Relaxed crystal structures

BiInSe3 (Cmc21), relaxed in rev-vdW-DF2:
{"group": "Cmc2_1", "cell": {"a": 4.021, "b": 19.823, "c": 7.053}, "sites": [["In", "4a", 0, 0.1514, 0], ["Bi", "4a", 0, 0.3495, -0.0102], ["Se", "4a", 0, 0.0718, 0.3203], ["Se", "4a", 0, 0.2577, 0.6398], ["Se", "4a", 0, 0.4201, 0.3371]]}

InSbS3 (Cmc21), relaxed in rev-vdW-DF2:
{"group": "Cmc2_1", "cell": {"a": 3.813, "b": 18.946, "c": 6.631}, "sites": [["In", "4a", 0, 0.1553, 0], ["Sb", "4a", 0, 0.3515, -0.0066], ["S", "4a", 0, 0.0749, 0.3286], ["S", "4a", 0, 0.2565, 0.6428], ["S", "4a", 0, 0.4172, 0.3346]]}
